Relaxed structures: Mg6In2N

In Mg6In2N, one In atom in 8 was replaced by Al or Sn. All runs used one cell of 36 atoms, in which the atoms and the lattice relaxed.

Mg6In2N (P4/mmm), relaxed in r2SCAN:
{"group": "P4/mmm", "cell": {"a": 4.413, "c": 8.798}, "sites": [["In", "2h", 0.5, 0.5, 0.2633], ["Mg", "2e", 0, 0.5, 0.5], ["Mg", "2f", 0, 0.5, 0], ["Mg", "2g", 0, 0, 0.2399], ["N", "1a", 0, 0, 0]]}

Mg6In2N (P4/mmm), relaxed in PBEsol:
{"group": "P4/mmm", "cell": {"a": 4.406, "c": 8.776}, "sites": [["In", "2h", 0.5, 0.5, 0.2629], ["Mg", "2e", 0, 0.5, 0.5], ["Mg", "2f", 0, 0.5, 0], ["Mg", "2g", 0, 0, 0.2413], ["N", "1a", 0, 0, 0]]}

Mg6In2N (P4/mmm), relaxed in r2SCAN+D3(BJ):
{"group": "P4/mmm", "cell": {"a": 4.381, "c": 8.729}, "sites": [["In", "2h", 0.5, 0.5, 0.263], ["Mg", "2e", 0, 0.5, 0.5], ["Mg", "2f", 0, 0.5, 0], ["Mg", "2g", 0, 0, 0.241], ["N", "1a", 0, 0, 0]]}

Al substituting for In in Mg6In2N (P4/mmm), 1 in 8, relaxed in r2SCAN:
{"group": "I4mm", "cell": {"a": 8.805, "c": 17.56}, "sites": [["Al", "2a", 0, 0, 0.3832], ["In", "2a", 0, 0, 0.1176], ["In", "2a", 0, 0, 0.6189], ["In", "2a", 0, 0, 0.8816], ["In", "4b", 0, 0.5, 0.118], ["In", "4b", 0, 0.5, 0.3814], ["Mg", "8c", 0.2469, 0.2469, 0.3703], ["Mg", "8c", 0.2495, 0.2495, 0.63], ["Mg", "8d", 0, 0.2472, 0.4986], ["Mg", "8d", 0, 0.2476, 0.2509], ["Mg", "8d", 0, 0.2508, 0.9995], ["Mg", "8d", 0, 0.2509, 0.7506], ["N", "8c", 0.2495, 0.2495, 0.2502]]}

Al substituting for In in Mg6In2N (P4/mmm), 1 in 8, relaxed in PBEsol:
{"group": "I4mm", "cell": {"a": 8.792, "c": 17.522}, "sites": [["Al", "2a", 0, 0, 0.3828], ["In", "2a", 0, 0, 0.1179], ["In", "2a", 0, 0, 0.619], ["In", "2a", 0, 0, 0.8814], ["In", "4b", 0, 0.5, 0.1182], ["In", "4b", 0, 0.5, 0.3812], ["Mg", "8c", 0.2472, 0.2472, 0.371], ["Mg", "8c", 0.2495, 0.2495, 0.6294], ["Mg", "8d", 0, 0.2473, 0.4986], ["Mg", "8d", 0, 0.2477, 0.2508], ["Mg", "8d", 0, 0.2507, 0.9995], ["Mg", "8d", 0, 0.2508, 0.7506], ["N", "8c", 0.2496, 0.2496, 0.2502]]}

Al substituting for In in Mg6In2N (P4/mmm), 1 in 8, relaxed in r2SCAN+D3(BJ):
{"group": "I4mm", "cell": {"a": 8.742, "c": 17.419}, "sites": [["Al", "2a", 0, 0, 0.383], ["In", "2a", 0, 0, 0.1177], ["In", "2a", 0, 0, 0.619], ["In", "2a", 0, 0, 0.8814], ["In", "4b", 0, 0.5, 0.1181], ["In", "4b", 0, 0.5, 0.3813], ["Mg", "8c", 0.2469, 0.2469, 0.3708], ["Mg", "8c", 0.2494, 0.2494, 0.6294], ["Mg", "8d", 0, 0.2471, 0.4986], ["Mg", "8d", 0, 0.2475, 0.2509], ["Mg", "8d", 0, 0.2507, 0.9995], ["Mg", "8d", 0, 0.2509, 0.7506], ["N", "8c", 0.2495, 0.2495, 0.2502]]}

Sn substituting for In in Mg6In2N (P4/mmm), 1 in 8, relaxed in r2SCAN:
{"group": "I4mm", "cell": {"a": 8.806, "c": 17.693}, "sites": [["In", "2a", 0, 0, 0.1174], ["In", "2a", 0, 0, 0.6187], ["In", "2a", 0, 0, 0.8815], ["In", "4b", 0, 0.5, 0.1189], ["In", "4b", 0, 0.5, 0.3821], ["Mg", "8c", 0.2489, 0.2489, 0.6306], ["Mg", "8c", 0.2499, 0.2499, 0.3694], ["Mg", "8d", 0, 0.2489, 0.5001], ["Mg", "8d", 0, 0.2502, 0.7498], ["Mg", "8d", 0, 0.2506, 0.2503], ["Mg", "8d", 0, 0.2517, 0.9996], ["N", "8c", 0.2495, 0.2495, 0.2501], ["Sn", "2a", 0, 0, 0.3807]]}

Sn substituting for In in Mg6In2N (P4/mmm), 1 in 8, relaxed in PBEsol:
{"group": "I4mm", "cell": {"a": 8.794, "c": 17.644}, "sites": [["In", "2a", 0, 0, 0.1176], ["In", "2a", 0, 0, 0.6188], ["In", "2a", 0, 0, 0.8814], ["In", "4b", 0, 0.5, 0.1191], ["In", "4b", 0, 0.5, 0.3818], ["Mg", "8c", 0.2492, 0.2492, 0.6299], ["Mg", "8c", 0.25, 0.25, 0.8701], ["Mg", "8d", 0, 0.2494, 0.5002], ["Mg", "8d", 0, 0.2502, 0.7497], ["Mg", "8d", 0, 0.2507, 0.2503], ["Mg", "8d", 0, 0.2516, 0.9996], ["N", "8c", 0.2496, 0.2496, 0.25], ["Sn", "2a", 0, 0, 0.3807]]}

Sn substituting for In in Mg6In2N (P4/mmm), 1 in 8, relaxed in r2SCAN+D3(BJ):
{"group": "I4mm", "cell": {"a": 8.747, "c": 17.533}, "sites": [["In", "2a", 0, 0, 0.1176], ["In", "2a", 0, 0, 0.6188], ["In", "2a", 0, 0, 0.8813], ["In", "4b", 0, 0.5, 0.1191], ["In", "4b", 0, 0.5, 0.3819], ["Mg", "8c", 0.2489, 0.2489, 0.63], ["Mg", "8c", 0.2499, 0.2499, 0.3701], ["Mg", "8d", 0, 0.2491, 0.5002], ["Mg", "8d", 0, 0.2502, 0.7498], ["Mg", "8d", 0, 0.2507, 0.2502], ["Mg", "8d", 0, 0.2517, 0.9996], ["N", "8c", 0.2495, 0.2495, 0.25], ["Sn", "2a", 0, 0, 0.3808]]}
